Relaxed structures from a DFT study of Sb on Si's site at the 90° Shockley partial in Si (Fd-3m)

They can include metastable forms and reference structures, such as a clean host or a free molecule. Learned potentials proposed many of the starting structures, and made any amorphous part.

The defect in the dipole's cell (SbSi575, net moment 0.9 μB), relaxed in r2SCAN:
576
Lattice="18.8602 -18.9094 0.0129 21.0645 18.9094 -0.0214 0 0 15.3992" pbc="T T T"
Si 19.644 -16.15 0.019
Si 21.832 -15.347 0.019
Si 15.075 -12.994 0.018
Si 21.739 -12.991 0.014
Si 17.296 -12.201 0.017
Si 23.924 -12.161 0.012
Si 10.552 -9.855 0.019
Si 17.261 -9.837 0.014
Si 23.896 -9.82 0.009
Si 19.486 -9.053 0.012
Si 19.513 -6.694 0.012
Si 26.121 -6.7 0.001
Si 8.262 -5.875 0.011
Si 15.068 -5.896 0.006
Si 21.739 -5.904 0.009
Si 28.334 -5.936 0.023
Si 28.374 -3.591 0.033
Si 15.167 -3.532 0.005
Si 21.841 -3.547 0.009
Si 3.681 -2.754 0.02
Si 17.437 -2.759 0.005
Si 24.074 -2.756 0.001
Si 17.739 -0.411 0.013
Si 1.083 0.397 0.031
Si 19.973 0.395 -0.004
Si 20.255 2.743 0.01
Si 34.043 2.703 0.034
Si 7.343 2.792 0.001
Si 13.749 2.892 0.017
Si 22.497 3.546 0.015
Si 15.959 3.601 0.007
Si 36.245 3.551 0.012
Si 29.372 5.84 0.027
Si 16.021 5.937 0.009
Si 22.621 5.903 0.004
Si 18.231 6.708 0.003
Si 24.864 6.685 0.009
Si 31.614 6.654 0.006
Si 11.644 9.061 -0.009
Si 18.251 9.054 0.005
Si 24.896 9.052 0.004
Si 13.85 9.822 0.025
Si 20.458 9.849 -0.001
Si 27.126 9.847 0.023
Si 20.424 12.204 -0.003
Si 27.105 12.219 0.005
Si 16.022 12.934 -0.009
Si 22.632 12.996 -0.004
Si 22.538 15.355 -0.006
Si 18.106 16.13 -0.009
Si 3.35 -0.396 0.081
Si 7.633 0.43 0.072
Si 29.323 3.441 0.09
Si 13.826 12.155 0.058
Si 30.592 -2.873 0.165
Si 13.354 0.61 0.263
Si 31.135 -0.637 0.689
Si 11.14 0.617 1.254
Si 33.344 -0.615 1.671
Si 11.722 -3.423 1.806
Si 10.582 2.868 1.759
Si 16.336 -16.147 1.949
Si 18.533 -15.343 1.947
Si 18.425 -12.988 1.94
Si 25.026 -12.959 1.923
Si 13.9 -12.252 1.94
Si 20.632 -12.197 1.937
Si 13.894 -9.86 1.931
Si 20.596 -9.842 1.934
Si 27.186 -9.82 1.907
Si 16.132 -9.062 1.94
Si 29.404 -9.098 1.926
Si 9.432 -9.034 1.944
Si 22.804 -9.042 1.935
Si 29.397 -6.778 1.934
Si 16.164 -6.687 1.941
Si 22.828 -6.693 1.932
Si 9.438 -6.631 1.931
Si 18.409 -5.909 1.937
Si 25.043 -5.91 1.926
Si 11.688 -5.821 1.87
Si 25.129 -3.558 1.928
Si 18.513 -3.547 1.94
Si 33.748 -2.906 1.932
Si 20.76 -2.753 1.93
Si 14.057 -2.702 1.909
Si 21.042 -0.403 1.913
Si 27.602 -0.431 1.885
Si 23.309 0.39 1.864
Si 37.713 0.401 1.918
Si 23.62 2.737 1.918
Si 4.079 2.762 1.934
Si 16.97 2.752 1.938
Si 32.736 3.39 1.936
Si 19.194 3.544 1.936
Si 25.911 3.495 1.916
Si 6.23 3.609 1.905
Si 12.717 3.729 1.921
Si 32.726 5.805 1.925
Si 19.303 5.899 1.929
Si 25.992 5.87 1.92
Si 12.739 6.036 1.93
Si 14.954 6.736 1.934
Si 21.526 6.698 1.928
Si 8.344 6.767 1.862
Si 28.27 9.037 1.938
Si 14.956 9.063 1.945
Si 21.558 9.058 1.927
Si 17.156 9.844 1.93
Si 23.782 9.849 1.927
Si 17.119 12.186 1.929
Si 23.757 12.214 1.924
Si 19.31 12.987 1.923
Si 25.979 13.016 1.929
Si 19.213 15.337 1.917
Si 21.398 16.143 1.917
Si 21.084 18.501 1.928
Si 31.592 -6.021 2.024
Si 4.835 -3.528 1.95
Si 27.346 -2.788 1.958
Si 7.06 -2.702 1.957
Si 14.534 -0.375 2.009
Si 4.482 0.416 2.001
Si 16.75 0.398 1.961
Si 28.249 6.637 1.962
Si 31.575 -3.699 2.096
Si 6.795 -0.336 2.107
Si 30.388 2.642 2.055
Si 29.798 0.336 2.327
Si 11.238 -0.341 3.462
Si 34.254 0.333 3.683
Si 9.472 3.684 3.694
Si 26.088 -9.07 3.839
Si 12.777 -9.028 3.847
Si 12.793 -6.63 3.824
Si 24.063 -2.76 3.848
Si 10.661 -2.646 3.753
Si 24.285 -0.407 3.823
Si 36.568 -0.42 3.787
Si 1.105 0.405 3.848
Si 26.501 0.371 3.775
Si 33.991 2.701 3.83
Si 13.689 2.781 3.827
Si 22.525 3.541 3.844
Si 36.214 3.532 3.837
Si 22.634 5.903 3.847
Si 9.452 6.008 3.764
Si 24.878 6.687 3.842
Si 24.914 9.063 3.845
Si 20.415 12.194 3.849
Si 27.149 12.258 3.847
Si 22.621 12.987 3.846
Si 22.521 15.343 3.842
Si 18.108 16.143 3.84
Si 19.655 -16.145 3.87
Si 21.839 -15.341 3.871
Si 15.067 -13.011 3.859
Si 21.736 -12.991 3.863
Si 17.29 -12.213 3.862
Si 23.928 -12.193 3.858
Si 10.55 -9.866 3.863
Si 23.888 -9.851 3.855
Si 17.261 -9.849 3.859
Si 19.485 -9.061 3.858
Si 19.515 -6.703 3.857
Si 26.087 -6.742 3.85
Si 28.303 -6.042 3.854
Si 15.053 -5.87 3.864
Si 21.738 -5.906 3.855
Si 8.324 -5.799 3.864
Si 28.323 -3.735 3.863
Si 21.838 -3.552 3.851
Si 34.818 -3.617 3.883
Si 15.127 -3.495 3.87
Si 8.314 -3.384 3.854
Si 3.655 -2.762 3.865
Si 17.417 -2.745 3.866
Si 3.337 -0.402 3.871
Si 17.725 -0.398 3.922
Si 13.435 0.424 3.9
Si 19.993 0.394 3.871
Si 20.277 2.744 3.854
Si 26.983 2.696 3.875
Si 7.298 2.894 3.857
Si 15.905 3.551 3.857
Si 29.36 5.827 3.915
Si 15.998 5.903 3.859
Si 31.609 6.64 3.855
Si 18.213 6.686 3.852
Si 11.645 6.771 3.852
Si 18.24 9.036 3.851
Si 11.639 9.091 3.859
Si 13.859 9.809 3.879
Si 20.447 9.838 3.852
Si 27.151 9.865 3.854
Si 13.842 12.13 3.911
Si 16.02 12.95 3.864
Si 30.459 -2.876 4.026
Si 29.316 3.428 3.984
Si 7.707 0.605 4.124
Si 29.899 -0.625 4.532
Si 9.911 0.608 5.123
Si 27.684 -0.617 5.519
Si 10.449 2.852 5.628
Si 11.712 -3.432 5.738
Si 33.412 -0.435 5.715
Si 37.699 0.393 5.706
Si 8.358 6.748 5.714
Si 21.105 18.509 5.744
Si 16.308 -16.156 5.784
Si 18.514 -15.355 5.791
Si 18.415 -12.997 5.79
Si 25.024 -12.944 5.796
Si 13.942 -12.205 5.783
Si 20.623 -12.207 5.789
Si 20.585 -9.852 5.786
Si 13.914 -9.83 5.77
Si 27.193 -9.829 5.759
Si 22.793 -9.06 5.78
Si 29.399 -9.068 5.794
Si 9.431 -9.04 5.787
Si 16.149 -9.049 5.781
Si 16.177 -6.683 5.778
Si 22.81 -6.714 5.781
Si 29.393 -6.746 5.801
Si 9.437 -6.64 5.785
Si 31.6 -6.01 5.842
Si 18.419 -5.908 5.781
Si 25.021 -5.944 5.775
Si 11.682 -5.829 5.762
Si 18.525 -3.551 5.779
Si 25.078 -3.609 5.777
Si 4.82 -3.545 5.779
Si 27.288 -2.899 5.767
Si 20.772 -2.754 5.778
Si 33.701 -2.799 5.785
Si 7.03 -2.705 5.77
Si 14.018 -2.696 5.818
Si 21.06 -0.407 5.79
Si 4.321 0.41 5.823
Si 16.591 0.405 5.844
Si 23.294 0.402 5.77
Si 16.958 2.746 5.783
Si 23.599 2.75 5.778
Si 4.083 2.774 5.784
Si 19.191 3.537 5.773
Si 25.868 3.532 5.774
Si 32.859 3.509 5.784
Si 6.24 3.631 5.801
Si 12.663 3.582 5.755
Si 12.707 5.927 5.762
Si 19.301 5.896 5.776
Si 25.976 5.896 5.778
Si 32.787 5.883 5.772
Si 14.92 6.692 5.785
Si 21.527 6.69 5.771
Si 28.228 6.673 5.805
Si 14.939 9.031 5.801
Si 21.558 9.05 5.773
Si 28.262 9.058 5.785
Si 17.147 9.813 5.777
Si 23.782 9.838 5.77
Si 17.122 12.154 5.774
Si 23.753 12.202 5.768
Si 19.306 12.986 5.772
Si 25.972 13.002 5.767
Si 19.216 15.343 5.767
Si 21.404 16.146 5.767
Si 31.577 -3.689 5.893
Si 6.53 -0.371 5.884
Si 14.27 -0.336 5.946
Si 30.636 2.676 5.875
Si 31.225 0.365 6.171
Si 9.818 -0.37 7.309
Si 26.76 0.327 7.531
Si 10.412 -2.677 7.596
Si 24.44 -0.416 7.637
Si 34.519 0.366 7.602
Si 9.469 3.676 7.588
Si 9.444 5.999 7.641
Si 19.644 -16.15 7.718
Si 21.831 -15.347 7.719
Si 15.075 -12.994 7.712
Si 21.739 -12.991 7.714
Si 17.295 -12.2 7.716
Si 23.924 -12.161 7.712
Si 10.552 -9.855 7.714
Si 17.261 -9.837 7.712
Si 23.896 -9.82 7.708
Si 19.486 -9.053 7.711
Si 12.787 -9.048 7.696
Si 26.104 -9.04 7.685
Si 12.815 -6.664 7.674
Si 19.513 -6.694 7.711
Si 26.121 -6.7 7.699
Si 8.262 -5.875 7.708
Si 15.068 -5.896 7.705
Si 21.739 -5.904 7.708
Si 28.334 -5.936 7.722
Si 28.375 -3.591 7.727
Si 34.807 -3.637 7.685
Si 8.189 -3.503 7.698
Si 15.166 -3.532 7.704
Si 21.841 -3.547 7.708
Si 3.681 -2.754 7.719
Si 17.436 -2.759 7.704
Si 24.073 -2.756 7.699
Si 17.738 -0.411 7.711
Si 36.728 -0.414 7.663
Si 1.084 0.397 7.73
Si 19.972 0.395 7.691
Si 20.255 2.743 7.701
Si 27.017 2.686 7.656
Si 34.036 2.704 7.699
Si 7.343 2.792 7.702
Si 13.749 2.892 7.716
Si 29.319 3.442 7.711
Si 22.497 3.547 7.694
Si 15.96 3.601 7.706
Si 36.239 3.552 7.701
Si 29.37 5.84 7.714
Si 16.021 5.936 7.709
Si 22.62 5.904 7.702
Si 11.649 6.739 7.683
Si 18.231 6.707 7.702
Si 24.862 6.687 7.7
Si 31.614 6.654 7.693
Si 11.644 9.061 7.691
Si 18.251 9.053 7.705
Si 24.895 9.053 7.701
Si 13.85 9.822 7.726
Si 20.458 9.849 7.698
Si 27.125 9.849 7.703
Si 20.424 12.204 7.696
Si 27.105 12.22 7.697
Si 16.02 12.937 7.689
Si 22.632 12.997 7.694
Si 22.538 15.355 7.693
Si 18.104 16.131 7.69
Si 3.35 -0.396 7.781
Si 7.633 0.43 7.772
Si 13.826 12.155 7.759
Si 30.593 -2.874 7.852
Si 13.354 0.61 7.962
Si 31.139 -0.635 8.349
Si 11.14 0.617 8.954
Si 33.339 -0.611 9.36
Si 11.723 -3.42 9.505
Si 10.583 2.868 9.459
Si 16.329 -16.148 9.641
Si 18.529 -15.345 9.645
Si 18.424 -12.989 9.638
Si 25.026 -12.958 9.623
Si 13.903 -12.25 9.637
Si 20.631 -12.198 9.637
Si 13.895 -9.857 9.628
Si 20.595 -9.843 9.633
Si 27.186 -9.819 9.607
Si 16.133 -9.061 9.638
Si 29.404 -9.097 9.626
Si 9.435 -9.027 9.638
Si 22.803 -9.044 9.634
Si 29.397 -6.776 9.633
Si 16.164 -6.686 9.64
Si 22.826 -6.694 9.632
Si 9.439 -6.626 9.629
Si 18.408 -5.909 9.636
Si 25.042 -5.913 9.625
Si 11.69 -5.817 9.568
Si 25.126 -3.562 9.626
Si 4.836 -3.529 9.649
Si 18.511 -3.547 9.639
Si 33.747 -2.902 9.63
Si 20.757 -2.755 9.629
Si 14.058 -2.701 9.608
Si 21.036 -0.405 9.61
Si 27.597 -0.436 9.574
Si 23.301 0.386 9.557
Si 37.71 0.401 9.615
Si 30.46 2.571 9.596
Si 23.591 2.737 9.608
Si 4.079 2.762 9.634
Si 16.972 2.752 9.636
Si 32.772 3.393 9.616
Si 19.197 3.544 9.632
Si 25.868 3.506 9.572
Si 6.23 3.609 9.605
Si 12.718 3.728 9.621
Si 32.727 5.81 9.611
Si 19.302 5.899 9.629
Si 25.982 5.881 9.619
Si 12.739 6.036 9.63
Si 14.955 6.736 9.634
Si 21.525 6.699 9.626
Si 28.232 6.674 9.623
Si 8.344 6.768 9.562
Si 14.956 9.063 9.646
Si 21.559 9.058 9.626
Si 28.264 9.065 9.627
Si 17.156 9.844 9.629
Si 23.782 9.851 9.624
Si 17.119 12.187 9.627
Si 23.757 12.215 9.623
Si 19.31 12.987 9.622
Si 25.98 13.015 9.625
Si 19.212 15.337 9.615
Si 21.397 16.143 9.616
Si 21.083 18.501 9.626
Si 31.591 -6.015 9.722
Si 27.346 -2.794 9.655
Si 7.06 -2.702 9.656
Si 14.535 -0.374 9.708
Si 4.481 0.416 9.701
Si 16.752 0.399 9.661
Si 31.572 -3.69 9.792
Si 6.795 -0.336 9.807
Si 29.805 0.302 10.007
Si 11.239 -0.34 11.162
Si 34.252 0.325 11.379
Si 9.472 3.684 11.394
Si 26.088 -9.069 11.539
Si 12.79 -9.012 11.546
Si 12.799 -6.618 11.524
Si 24.049 -2.781 11.547
Si 10.662 -2.646 11.453
Si 24.25 -0.435 11.521
Si 36.568 -0.421 11.485
Si 26.467 0.308 11.47
Si 1.104 0.405 11.547
Si 33.995 2.691 11.528
Si 13.691 2.781 11.527
Si 22.518 3.544 11.545
Si 36.216 3.531 11.536
Si 22.629 5.905 11.547
Si 9.453 6.008 11.463
Si 24.871 6.694 11.542
Si 24.912 9.068 11.545
Si 20.415 12.194 11.548
Si 27.148 12.263 11.546
Si 22.621 12.987 11.546
Si 22.52 15.343 11.541
Si 18.109 16.142 11.539
Si 19.651 -16.146 11.569
Si 21.836 -15.341 11.57
Si 15.065 -13.012 11.558
Si 21.735 -12.991 11.562
Si 17.288 -12.215 11.561
Si 23.927 -12.193 11.557
Si 17.259 -9.851 11.559
Si 23.888 -9.85 11.555
Si 10.563 -9.835 11.562
Si 19.483 -9.065 11.558
Si 19.511 -6.707 11.556
Si 26.088 -6.741 11.55
Si 28.304 -6.04 11.555
Si 15.057 -5.865 11.563
Si 21.733 -5.914 11.555
Si 8.325 -5.797 11.564
Si 28.324 -3.731 11.565
Si 21.827 -3.563 11.551
Si 34.819 -3.618 11.579
Si 15.129 -3.491 11.569
Si 8.314 -3.383 11.554
Si 3.656 -2.763 11.564
Si 17.418 -2.744 11.566
Si 3.336 -0.403 11.57
Si 17.726 -0.397 11.621
Si 13.437 0.424 11.6
Si 19.993 0.394 11.572
Si 26.763 2.637 11.566
Si 20.273 2.744 11.554
Si 7.299 2.894 11.556
Si 15.908 3.551 11.557
Si 15.998 5.903 11.559
Si 29.367 6.034 11.603
Si 18.214 6.686 11.552
Si 31.651 6.679 11.551
Si 11.646 6.772 11.551
Si 18.241 9.036 11.55
Si 11.639 9.091 11.559
Si 13.858 9.813 11.578
Si 20.448 9.838 11.551
Si 27.148 9.873 11.554
Si 13.84 12.135 11.611
Si 16.02 12.95 11.562
Si 30.46 -2.87 11.727
Sb 29.299 3.429 11.707
Si 7.707 0.604 11.823
Si 29.896 -0.616 12.236
Si 9.912 0.608 12.823
Si 27.682 -0.614 13.228
Si 10.45 2.852 13.327
Si 11.713 -3.43 13.439
Si 33.433 -0.45 13.42
Si 37.697 0.392 13.406
Si 8.358 6.748 13.414
Si 21.104 18.509 13.443
Si 16.304 -16.158 13.488
Si 18.511 -15.357 13.492
Si 18.414 -12.998 13.49
Si 25.024 -12.943 13.496
Si 13.947 -12.202 13.484
Si 20.622 -12.208 13.488
Si 20.585 -9.853 13.486
Si 13.916 -9.826 13.471
Si 27.193 -9.828 13.459
Si 22.793 -9.06 13.48
Si 29.399 -9.066 13.494
Si 9.434 -9.034 13.492
Si 16.15 -9.048 13.482
Si 16.177 -6.682 13.478
Si 22.809 -6.715 13.482
Si 29.394 -6.744 13.502
Si 9.438 -6.635 13.486
Si 31.599 -6.004 13.543
Si 18.419 -5.909 13.481
Si 25.021 -5.944 13.476
Si 11.684 -5.826 13.463
Si 18.523 -3.552 13.479
Si 25.077 -3.609 13.479
Si 4.82 -3.546 13.48
Si 27.289 -2.899 13.47
Si 20.769 -2.756 13.479
Si 33.709 -2.81 13.487
Si 7.03 -2.705 13.47
Si 14.02 -2.695 13.518
Si 21.055 -0.409 13.491
Si 4.32 0.41 13.522
Si 16.592 0.405 13.545
Si 23.288 0.398 13.474
Si 16.96 2.746 13.484
Si 23.572 2.748 13.489
Si 4.082 2.774 13.483
Si 19.193 3.538 13.477
Si 25.83 3.54 13.514
Si 32.91 3.52 13.502
Si 6.239 3.631 13.5
Si 12.664 3.582 13.454
Si 12.707 5.927 13.462
Si 19.301 5.896 13.476
Si 25.969 5.904 13.476
Si 32.789 5.893 13.483
Si 14.92 6.692 13.484
Si 21.526 6.69 13.474
Si 28.215 6.705 13.538
Si 14.939 9.032 13.499
Si 21.558 9.05 13.473
Si 28.257 9.083 13.495
Si 17.147 9.813 13.476
Si 23.782 9.839 13.473
Si 17.122 12.154 13.473
Si 23.753 12.203 13.468
Si 19.306 12.985 13.471
Si 25.973 13 13.471
Si 19.217 15.343 13.466
Si 21.404 16.146 13.467
Si 31.577 -3.68 13.599
Si 6.53 -0.371 13.583
Si 14.271 -0.335 13.646
Si 30.745 2.624 13.763
Si 31.247 0.31 13.9
Si 9.818 -0.37 15.009
Si 26.76 0.327 15.241
Si 10.412 -2.677 15.296
Si 24.439 -0.416 15.34
Si 34.521 0.364 15.31
Si 9.468 3.676 15.286
Si 9.444 5.999 15.34
Si 12.787 -9.047 15.398
Si 26.104 -9.04 15.385
Si 12.815 -6.664 15.375
Si 34.811 -3.642 15.389
Si 8.189 -3.503 15.398
Si 36.73 -0.415 15.367
Si 27.02 2.685 15.369
Si 11.649 6.739 15.382
